Relaxed surfaces of CaAuH (Cmcm)

Miller indices refer to the conventional cell with roughly a = 3.8 Å, b = 12.2 Å, c = 4.5 Å. A slab's termination, or an adsorbate's site, needn't be the most stable one. Unless it was free, the lattice is the bulk crystal's, which may come from another functional.

A (111) slab (20 Au, 20 Ca and 20 H atoms), relaxed in r2SCAN with the first 24 atoms held:
60
Lattice="5.8762 0 0 2.47 12.4714 0 0 0 29.1848" pbc="T T F"
Ca 3.79 3.874 12.033
Ca 5.025 10.11 12.033
Au 6.728 4.969 12.295
Au 7.963 11.205 12.295
H 2.555 2.318 13.152
H 5.493 2.568 13.212
H 3.79 8.554 13.152
H 6.728 8.804 13.212
Au 2.555 6.153 14.069
Au 3.79 12.389 14.069
Ca 4.258 1.012 14.331
Ca 5.493 7.248 14.331
Ca 1.32 3.2 14.854
Ca 2.555 9.435 14.854
Au 4.258 4.294 15.116
Au 5.493 10.53 15.116
H 5.961 1.644 15.973
H 3.023 1.893 16.033
H 7.196 7.88 15.973
H 4.258 8.129 16.033
Au 5.961 5.479 16.89
Au 7.196 11.714 16.89
Ca 1.788 0.338 17.152
Ca 3.023 6.573 17.152
H 5.7 2.82 7.758
H 5.645 10.536 8.212
Au 0.652 1.443 8.315
Au 1.878 7.617 8.394
Au 4.714 11.885 8.668
Ca 3.588 2.352 8.805
Ca 4.885 8.459 8.855
Au 3.511 5.46 9.058
Ca 7.76 10.755 9.301
Ca 6.464 4.532 9.358
H 5.118 2.978 10.424
H 2.193 3.124 10.413
H 6.374 9.303 10.41
H 3.506 9.423 10.367
Au 3.677 0.334 11.011
Au 4.911 6.646 11.171
Ca 0.878 1.602 11.493
Ca 2.092 7.901 11.489
Ca 4.7 2.61 17.692
Ca 5.955 8.782 17.696
Au 3.136 10.037 18.014
Au 1.901 3.878 18.174
H 3.384 1.088 18.772
H 0.459 1.234 18.761
H 4.542 7.26 18.818
H 1.673 7.38 18.775
Ca 7.46 12.151 19.826
Ca 6.164 5.928 19.884
Au 4.536 11.223 20.127
Ca 3.163 8.224 20.33
Ca 1.989 1.86 20.38
Au 3.333 4.799 20.517
Au 6.17 9.066 20.791
Au 4.926 2.768 20.869
H 2.402 6.147 20.973
H 5.753 1.391 21.427

A (111) slab (10 Au, 10 Ca and 10 H atoms), relaxed in r2SCAN with the first 10 atoms held:
30
Lattice="5.8762 0 0 1.235 6.2357 0 0 0 28.2677" pbc="T T F"
Ca 3.79 3.874 12.033
Au 6.728 4.969 12.295
H 2.555 2.318 13.152
H 5.493 2.568 13.212
Au 2.555 6.153 14.069
Ca 4.258 1.012 14.331
Ca 1.32 3.2 14.854
Au 4.258 4.294 15.116
H 5.961 1.644 15.973
H 3.023 1.893 16.033
H 5.653 2.839 7.655
Au 0.597 1.532 8.316
H 4.275 4.403 8.489
Ca 3.584 2.3 8.826
Au 3.364 5.759 8.874
Ca 6.431 4.559 9.326
H 5.123 3.011 10.422
H 2.218 3.202 10.376
Au 3.661 0.388 11.131
Ca 0.874 1.636 11.475
Au 6.01 5.422 16.837
Ca 1.798 0.324 17.132
Ca 4.741 2.558 17.685
Au 1.913 3.804 18.106
H 3.378 1.039 18.738
H 0.469 1.152 18.762
Ca 6.181 5.905 19.815
Au 3.284 5.002 20.242
Ca 1.988 1.883 20.337
Au 4.974 2.81 20.764

A (101) slab (16 Au, 16 Ca and 16 H atoms), relaxed in r2SCAN with the first 18 atoms held:
48
Lattice="5.8762 0 0 0 12.1294 0 0 0 26.6223" pbc="T T F"
Au 1.32 0.782 11.861
Ca 4.258 1.908 11.861
Ca 1.32 4.157 11.861
Au 4.258 5.282 11.861
H 1.32 8.969 11.861
H 4.258 9.225 11.861
H 0.085 2.904 13.311
H 3.023 3.161 13.311
Au 0.085 6.847 13.311
Ca 3.023 7.973 13.311
Ca 0.085 10.222 13.311
Au 3.023 11.347 13.311
Au 4.726 0.782 14.761
Ca 1.788 1.908 14.761
Ca 4.726 4.157 14.761
Au 1.788 5.282 14.761
H 4.726 8.969 14.761
H 1.788 9.225 14.761
Au 5.263 7.047 7.442
Au 2.325 11.147 7.442
Ca 2.359 7.973 7.75
Ca 5.298 10.221 7.75
Au 4.008 1.016 8.516
Au 1.069 5.049 8.516
Ca 1.121 1.88 9.043
Ca 4.059 4.185 9.043
H 0.94 9.134 9.092
H 3.878 9.06 9.092
H 2.682 2.988 10.429
H 5.62 3.076 10.429
Au 2.442 6.634 10.369
Ca 5.465 7.905 10.42
Ca 2.526 10.289 10.42
Au 5.38 11.56 10.369
H 3.426 2.944 16.149
H 0.488 3.121 16.149
Ca 0.368 7.873 16.074
Ca 3.306 10.322 16.074
Au 3.399 6.836 16.8
Au 0.461 11.358 16.8
H 2.521 8.277 16.893
H 5.459 9.917 16.893
Ca 5.015 1.944 17.516
Ca 2.077 4.121 17.516
Au 2.09 1.003 17.775
Au 5.028 5.062 17.775
H 2.957 2.109 18.73
H 0.018 3.956 18.73

A (021) slab (10 Au, 10 Ca and 10 H atoms), relaxed in r2SCAN:
30
Lattice="3.8097 0 0 -1.9049 7.5363 0 0 0 32.1501" pbc="T T F"
Au 0 3.372 7.477
H 0 6.851 8.035
Ca 1.905 5.731 8.717
Ca 1.905 1.399 9.122
H 0 0.398 9.746
Au 0 3.54 10.239
Au 0 6.092 11.164
H 1.905 1.804 11.491
Ca 0 0.807 12.205
Ca 1.905 3.927 12.684
H 0 2.907 13.522
Au 0 6.196 13.881
Au 1.905 1.271 14.704
H 1.905 4.541 15.09
Ca 0 3.531 15.845
Ca 1.905 6.661 16.305
H 0 5.652 17.061
Au 1.905 1.385 17.446
Au 1.905 3.996 18.27
H 1.905 7.285 18.628
Ca 0 6.265 19.466
Ca 0 1.849 19.945
H 1.905 0.852 20.659
Au 1.905 4.101 20.986
Au 1.905 6.652 21.912
H 0 2.258 22.404
Ca 1.905 1.257 23.028
Ca 0 4.462 23.433
H 1.905 3.342 24.115
Au 1.905 6.82 24.673

A (041) slab (10 Au, 10 Ca and 10 H atoms), relaxed in r2SCAN:
30
Lattice="3.8097 0 0 -1.9049 10.8094 0 0 0 26.5279" pbc="T T F"
H 0 4.557 7.617
Au 1.905 9.141 7.83
Au 0 1.075 8.198
Ca 0 6.814 8.163
Ca 1.905 3.637 8.664
H 1.905 6.047 8.975
H 0 7.984 10.101
Ca 0 10.351 10.214
Au 0 2.03 10.806
Au 0 4.756 10.81
Ca 1.905 7.285 11.097
H 1.905 9.71 11.268
H 1.905 0.861 12.373
Ca 1.905 3.239 13.065
Au 0 8.471 13.199
Au 0 5.741 13.329
Ca 0 0.164 13.463
H 0 2.541 14.155
H 1.905 4.502 15.26
Ca 1.905 6.927 15.43
Au 1.905 1.373 15.722
Au 0 9.456 15.718
Ca 0 3.862 16.314
H 0 6.228 16.427
H 1.905 8.165 17.553
Ca 1.905 10.575 17.864
Au 1.905 2.328 18.33
Ca 0 7.399 18.365
Au 1.905 5.071 18.698
H 0 9.656 18.911
